Relaxed point defects in ScBrH2 (Pca21)

Each is one defect in a periodic cell, named by the atoms that it adds and removes. Nearby atoms may have rearranged, and its site needn't be the most stable one. Unless it was free, the lattice is the bulk crystal's, which may come from another functional.

One Sc vacancy (Br16H32Sc15, net moment 1 μB), relaxed in r2SCAN:
63
Lattice="-6.6112 -6.6466 5.822 13.2225 0 0 13.2225 13.2932 0" pbc="T T T"
H 5.765 -0.156 0.532
H 12.341 6.478 0.533
H 9.064 6.849 0.531
H 2.42 -0.113 0.61
H 9.048 0.154 0.561
H 18.989 6.489 0.632
H 15.668 6.675 0.564
H 12.154 1.706 1.408
Sc 4.115 -0.175 1.454
Sc 7.384 0.099 1.545
Sc 14.004 6.691 1.53
Sc 7.423 6.763 1.548
Sc 10.677 0.113 1.558
Sc 10.699 6.527 1.556
Sc 17.306 6.454 1.586
H 2.472 -1.538 1.936
H 11.856 1.812 2.107
Br -0.118 -1.001 2.294
H 2.974 -1.831 2.431
H 8.992 5.78 2.415
Br 6.017 -2.104 2.503
H 9.057 -0.725 2.526
H 5.686 0.786 2.496
Br 2.783 1.955 2.546
Br 9.068 2.162 2.505
Br 5.972 4.571 2.491
Br 12.61 4.56 2.473
H 15.615 5.728 2.511
H 12.312 7.439 2.488
H 18.912 7.445 2.498
Br 15.916 8.619 2.534
Br 9.307 8.689 2.489
H 4.02 -0.284 3.416
H 7.432 6.78 3.403
H 7.38 0.092 3.465
H 10.785 0.284 3.479
H 10.68 6.489 3.46
H 17.327 6.462 3.511
H 14.025 6.697 3.463
Sc 5.736 -0.167 4.424
Sc 12.355 6.482 4.426
Sc 19.053 6.559 4.413
Sc 2.48 0.187 4.487
Sc 9.028 0.179 4.455
Sc 9.01 6.683 4.518
Sc 15.674 6.709 4.475
Sc 12.276 -0.128 4.601
H 7.428 5.621 5.055
Br 10.514 -2.054 5.263
H 0.877 -0.789 5.291
Br 13.732 2.028 5.263
Br 10.59 4.501 5.341
H -2.461 -5.878 5.41
Br 7.204 -4.678 5.355
Br 0.512 -4.628 5.373
Br 3.775 -2.069 5.438
H 7.439 -0.857 5.378
H 4.146 0.801 5.359
H 14.087 5.762 5.415
H 4.23 -5.789 5.458
H 10.742 0.819 5.535
Br 7.131 2.023 5.472
Br 17.272 4.67 5.628
